Relaxed structures from a DFT study of the gas-phase abstraction Ni(dmap)2 + H → Ni(CH3N(CH2)CH2CH(CH3)O)(dmap) + H2; dmap: 1-dimethylamino-2-propoxide

They can include metastable forms and fragments. Learned potentials proposed many of the starting structures.

A free molecule (10 C, 23 H, 2 N, 1 Ni and 2 O atoms, doublet), relaxed in ωB97X-D3(BJ):
38
pbc="F F F"
Ni 0.471 -0.158 0.032
C -1.096 -0.945 -0.918
H -1.294 -1.851 -0.335
H -1.86 -0.163 -0.853
N -0.655 -1.174 -2.202
C 0.256 -2.29 -2.405
H 1.282 -2.056 -2.063
H -0.098 -3.16 -1.836
H 0.293 -2.546 -3.474
C -0.442 -0.001 -3.029
H -1.331 0.644 -2.939
H -0.349 -0.321 -4.079
C 0.803 0.824 -2.6
H 1.699 0.203 -2.836
C 0.877 2.089 -3.455
H 1.77 2.67 -3.182
H 0.927 1.855 -4.532
H -0.008 2.719 -3.268
O 0.752 1.151 -1.257
C 0.667 -2.231 3.535
H 0.146 -2.089 4.497
H 0.585 -3.289 3.245
H 1.736 -1.999 3.671
C 0.08 -1.351 2.433
H -1.005 -1.604 2.348
O 0.735 -1.565 1.224
C 0.187 0.135 2.811
H 1.249 0.352 3.003
H -0.388 0.392 3.721
N -0.24 0.973 1.669
C 0.41 2.288 1.662
H 0.129 2.882 2.553
H 1.501 2.158 1.647
H 0.124 2.825 0.747
C -1.695 1.128 1.627
H -1.978 1.665 0.71
H -2.061 1.698 2.502
H -2.178 0.142 1.625

A free molecule (10 C, 23 H, 2 N, 1 Ni and 2 O atoms, doublet), relaxed in ωB97X-V:
38
pbc="F F F"
Ni 0.48 -0.178 0.043
C -1.075 -0.973 -0.921
H -1.266 -1.891 -0.351
H -1.847 -0.197 -0.838
N -0.651 -1.182 -2.215
C 0.244 -2.303 -2.457
H 1.283 -2.087 -2.136
H -0.107 -3.181 -1.895
H 0.252 -2.543 -3.531
C -0.445 0.003 -3.026
H -1.332 0.65 -2.917
H -0.364 -0.3 -4.084
C 0.807 0.819 -2.597
H 1.702 0.202 -2.852
C 0.874 2.101 -3.427
H 1.772 2.676 -3.151
H 0.914 1.889 -4.51
H -0.009 2.729 -3.219
O 0.77 1.122 -1.247
C 0.667 -2.216 3.563
H 0.148 -2.067 4.526
H 0.585 -3.277 3.281
H 1.737 -1.982 3.694
C 0.076 -1.346 2.455
H -1.011 -1.602 2.374
O 0.73 -1.569 1.246
C 0.183 0.144 2.817
H 1.246 0.362 3.012
H -0.398 0.415 3.721
N -0.237 0.97 1.66
C 0.414 2.287 1.648
H 0.129 2.884 2.537
H 1.507 2.158 1.637
H 0.13 2.821 0.729
C -1.693 1.133 1.618
H -1.975 1.664 0.695
H -2.054 1.714 2.489
H -2.184 0.149 1.627
